Relaxed structures from a DFT study of TiCl4 adsorbed on InP(100)-(2×2), ending in P dimers with one H each

They can include metastable forms and reference structures, such as a clean host or a free molecule. Learned potentials proposed many of the starting structures, and made any amorphous part.

A slab (Cl4H8In32P40Ti), relaxed in r2SCAN+rVV10 with the first 36 atoms held:
85
Lattice="11.7716 0 0 0 11.7716 0 0 0 35" pbc="T T F"
H 9.888 3.954 5
H 4.827 4.875 5
H 4.002 9.84 5
H 10.713 10.761 5
P 0.841 0.858 5.992
P 7.988 2.084 5.992
P 6.727 6.744 5.992
P 2.102 7.97 5.992
P 9.548 3.659 6.342
P 5.167 5.169 6.342
P 3.662 9.545 6.342
P 11.052 11.055 6.342
In 8.865 0.208 7.516
In 11.735 2.735 7.516
In 6.096 2.969 7.502
In 8.619 5.86 7.502
In 2.979 6.093 7.516
In 5.849 8.621 7.516
In 0.21 8.854 7.502
In 2.733 11.746 7.502
P 4.414 1.472 8.81
P 10.3 7.357 8.81
P 1.472 4.414 8.851
P 7.357 10.3 8.851
P 7.357 4.414 9.139
P 1.472 10.3 9.139
P 10.3 1.472 9.177
P 4.414 7.357 9.177
In 0 0 10.48
In 5.886 0 10.48
In 2.943 2.943 10.48
In 8.829 2.943 10.48
In 0 5.886 10.48
In 5.886 5.886 10.48
In 2.943 8.829 10.48
In 8.829 8.829 10.48
P 7.294 1.512 11.946
P 4.458 4.351 11.944
P 10.252 4.482 11.944
P 4.361 10.369 11.95
P 1.543 1.419 11.963
P 7.429 7.306 11.958
P 1.4 7.413 11.953
P 10.356 10.227 11.953
In 0.017 2.972 13.26
In 2.924 5.868 13.254
In 5.896 8.849 13.251
In 8.829 11.755 13.256
In 2.968 0 13.598
In 5.855 2.92 13.553
In 8.863 5.894 13.582
In 11.753 8.818 13.595
P 10.298 1.487 14.62
P 4.414 7.358 14.619
P 1.449 4.448 14.688
P 7.345 10.314 14.673
P 7.368 4.374 15.068
P 1.473 10.294 15.146
P 4.416 1.481 15.173
P 10.317 7.343 15.186
In 11.709 0.265 16.338
In 5.781 5.993 16.278
In 8.685 8.962 16.345
In 8.917 2.729 16.367
In 2.68 3.005 16.364
In 3.01 8.564 16.356
In 6.167 11.768 16.388
In 0.242 5.828 16.465
P 3.669 5.147 17.549
P 5.133 9.626 17.547
P 9.562 11.107 17.546
P 11.071 3.644 17.571
P 6.641 7.984 17.666
P 8.008 0.896 17.911
P 0.86 2.077 17.896
P 2.146 6.737 17.935
Cl 8.186 5.524 18.421
H 10.715 3.928 18.908
H 4.07 4.845 18.872
H 4.865 9.833 18.92
H 9.897 10.759 18.872
Cl 10.29 7.864 19.378
Ti 8.093 7.52 19.673
Cl 7.535 9.615 20.25
Cl 7.476 6.512 21.519

A slab (Cl4H8In32P40Ti), relaxed in r2SCAN+rVV10 with the first 36 atoms held:
85
Lattice="11.7716 0 0 0 11.7716 0 0 0 35" pbc="T T F"
H 9.888 3.954 5
H 4.827 4.875 5
H 4.002 9.84 5
H 10.713 10.761 5
P 0.841 0.858 5.992
P 7.988 2.084 5.992
P 6.727 6.744 5.992
P 2.102 7.97 5.992
P 9.548 3.659 6.342
P 5.167 5.169 6.342
P 3.662 9.545 6.342
P 11.052 11.055 6.342
In 8.865 0.208 7.516
In 11.735 2.735 7.516
In 6.096 2.969 7.502
In 8.619 5.86 7.502
In 2.979 6.093 7.516
In 5.849 8.621 7.516
In 0.21 8.854 7.502
In 2.733 11.746 7.502
P 4.414 1.472 8.81
P 10.3 7.357 8.81
P 1.472 4.414 8.851
P 7.357 10.3 8.851
P 7.357 4.414 9.139
P 1.472 10.3 9.139
P 10.3 1.472 9.177
P 4.414 7.357 9.177
In 0 0 10.48
In 5.886 0 10.48
In 2.943 2.943 10.48
In 8.829 2.943 10.48
In 0 5.886 10.48
In 5.886 5.886 10.48
In 2.943 8.829 10.48
In 8.829 8.829 10.48
P 4.466 4.346 11.947
P 10.248 4.484 11.948
P 10.356 10.229 11.945
P 4.362 10.369 11.948
P 1.542 1.418 11.95
P 7.287 1.525 11.961
P 7.427 7.304 11.95
P 1.399 7.413 11.961
In 0.006 2.955 13.247
In 2.933 5.867 13.25
In 5.902 8.851 13.247
In 8.822 11.748 13.251
In 2.964 0.01 13.583
In 5.855 2.94 13.594
In 8.851 5.898 13.583
In 11.743 8.824 13.597
P 10.313 1.455 14.62
P 4.425 7.353 14.614
P 1.477 4.402 14.662
P 7.374 10.286 14.669
P 7.36 4.421 15.127
P 1.46 10.321 15.13
P 4.407 1.468 15.177
P 10.278 7.368 15.179
In 8.889 2.685 16.319
In 0.167 5.772 16.339
In 5.844 6.154 16.347
In 3.058 8.664 16.301
In 11.687 0.24 16.388
In 2.672 2.98 16.388
In 8.586 8.909 16.43
In 6.145 11.714 16.359
P 11.023 3.639 17.537
P 3.722 5.116 17.526
P 5.176 9.567 17.538
P 9.525 11.085 17.569
P 2.151 6.694 17.681
P 7.967 0.883 17.884
P 0.82 2.094 17.918
P 6.71 7.986 17.919
Cl 0.149 8.695 18.665
H 10.668 3.975 18.863
H 3.981 4.893 18.899
H 4.805 9.887 18.863
H 9.856 10.791 18.911
Ti 1.422 7.395 20.098
Cl 0.988 5.266 20.478
Cl 3.544 7.826 20.518
Cl 0.463 8.315 21.877

A slab (Cl4H8In32P40Ti), relaxed in r2SCAN+rVV10 with the first 36 atoms held:
85
Lattice="11.7716 0 0 0 11.7716 0 0 0 35" pbc="T T F"
H 9.888 3.954 5
H 4.827 4.875 5
H 4.002 9.84 5
H 10.713 10.761 5
P 0.841 0.858 5.992
P 7.988 2.084 5.992
P 6.727 6.744 5.992
P 2.102 7.97 5.992
P 9.548 3.659 6.342
P 5.167 5.169 6.342
P 3.662 9.545 6.342
P 11.052 11.055 6.342
In 8.865 0.208 7.516
In 11.735 2.735 7.516
In 6.096 2.969 7.502
In 8.619 5.86 7.502
In 2.979 6.093 7.516
In 5.849 8.621 7.516
In 0.21 8.854 7.502
In 2.733 11.746 7.502
P 4.414 1.472 8.81
P 10.3 7.357 8.81
P 1.472 4.414 8.851
P 7.357 10.3 8.851
P 7.357 4.414 9.139
P 1.472 10.3 9.139
P 10.3 1.472 9.177
P 4.414 7.357 9.177
In 0 0 10.48
In 5.886 0 10.48
In 2.943 2.943 10.48
In 8.829 2.943 10.48
In 0 5.886 10.48
In 5.886 5.886 10.48
In 2.943 8.829 10.48
In 8.829 8.829 10.48
P 1.542 1.419 11.949
P 4.472 4.341 11.949
P 7.426 7.303 11.95
P 10.348 10.236 11.944
P 4.363 10.371 11.95
P 7.286 1.526 11.964
P 10.245 4.482 11.95
P 1.403 7.409 11.956
In 0.004 2.951 13.247
In 2.936 5.863 13.247
In 5.905 8.852 13.248
In 8.818 11.751 13.261
In 2.975 0.025 13.584
In 5.858 2.937 13.605
In 8.836 5.886 13.585
In 11.742 8.824 13.576
P 10.31 1.459 14.63
P 4.427 7.351 14.608
P 1.478 4.398 14.655
P 7.367 10.288 14.679
P 1.461 10.324 15.098
P 4.414 1.475 15.203
P 7.352 4.414 15.155
P 10.276 7.367 15.151
In 8.894 2.675 16.349
In 0.15 5.77 16.321
In 3.057 8.68 16.283
In 11.708 0.235 16.373
In 2.673 3.005 16.401
In 5.816 6.153 16.362
In 8.588 8.888 16.416
In 6.152 11.707 16.389
P 11.042 3.634 17.545
P 5.178 9.546 17.547
P 3.644 5.191 17.563
P 9.564 11.045 17.559
P 2.076 6.77 17.677
P 8.005 0.842 17.909
P 0.831 2.081 17.916
P 6.721 7.975 17.918
H 10.714 3.991 18.873
H 3.897 4.974 18.939
H 4.787 9.841 18.873
H 9.911 10.734 18.895
Cl 1.602 9.795 19.027
Cl 10.799 7.143 19.11
Ti 0.988 7.837 19.959
Cl 2.382 6.449 20.969
Cl 0.141 8.741 21.793
